Trigonal BaSrAt4 from first principles

This crystal was derived from CaAt2 (P-3m1; itself a constructed crystal) by replacing Ca by Sr, then making a 1 + 1 superlattice of Sr and Ba (0001) planes.

HSE06+D3: hybrid DFT (VASP), gave the structure
r2SCAN+D3(BJ): meta-GGA DFT (VASP), relaxed for itself
PET-MAD-S 1.6+D3(BJ): machine-learned potential, relaxed for itself

Computing times, on virtual CPUs of a shared Intel Xeon server
Method | k-points | One run
HSE06+D3 (VASP) | 3×3×1 | 5.2 min on 1 CPU
r2SCAN+D3(BJ) (VASP) | 6×6×2 | 4.1 min on 2 CPUs
r2SCAN+rVV10 (VASP) | 6×6×2 | 9.1 min on 1 CPU
DD-r2SCANH (VASP) | 4×4×1 | 2.2 min on 4 CPUs
PET-MAD-S 1.6+D3(BJ) | n/a | under 1 s on 1 CPU
One run is the wall time to compute the 6-atom cell from scratch, at fixed geometry with those k-points, plus any analysis of its bands, orbitals and charges, which differs between methods. One run of DD-r2SCANH (VASP) leaves out the run for its permittivity. Semilocal runs correct the energies, forces and stresses of HSE06+D3 (VASP) for a coarse k-mesh, and a single run's time leaves them out.

Spin-orbit coupling splits the 6p bands of At by 2 eV or more, so the gaps, masses and densities of states of a method without it are rough. HSE06+D3 (VASP): In tests on layered crystals, this functional mostly had a layer's own lattice within 1%, but put the layers 2 to 3% too far apart. The HSE06+D3 k-mesh is coarse, which can put its gap about 0.05 eV off.

The crystal is trigonal (P-3m1). Its primitive cell in fractional coordinates:
a, b, c = 5.005, 5.005, 14.65 Å; α, β, γ = 90°, 90°, 120°
Ba 0 0 0
Sr 0 0 0.5
At 0.3333 0.6667 0.136
At 0.3333 0.6667 0.6236
At 0.6667 0.3333 0.3764
At 0.6667 0.3333 0.864

Ba has 6 At at 3.51 Å; Sr has 6 At at 3.41 Å.

Property | HSE06+D3 | r2SCAN+D3(BJ) | PET-MAD-S 1.6+D3(BJ)
Band gap (eV) | 3.80 | 3.43 | n/a
Formation energy (eV/atom) | n/a | −1.987 | −1.798
Volume per atom (Å³) | 52.97 | 51.85 | 51.15
Bulk modulus (GPa) | n/a | n/a | 11
Harmonic-mean hole mass (m_e) | n/a | 0.63 | n/a

In HSE06+D3 the gap is direct in this ordered cell; the valence edge is mainly At p; the conduction edge is mainly At s. The hybrid DD-r2SCANH in the program VASP disagrees on the band gap, giving 4.79 eV.

At 0 K, PET-MAD-S 1.6+D3(BJ) finds no imaginary vibration in a supercell of 24 atoms.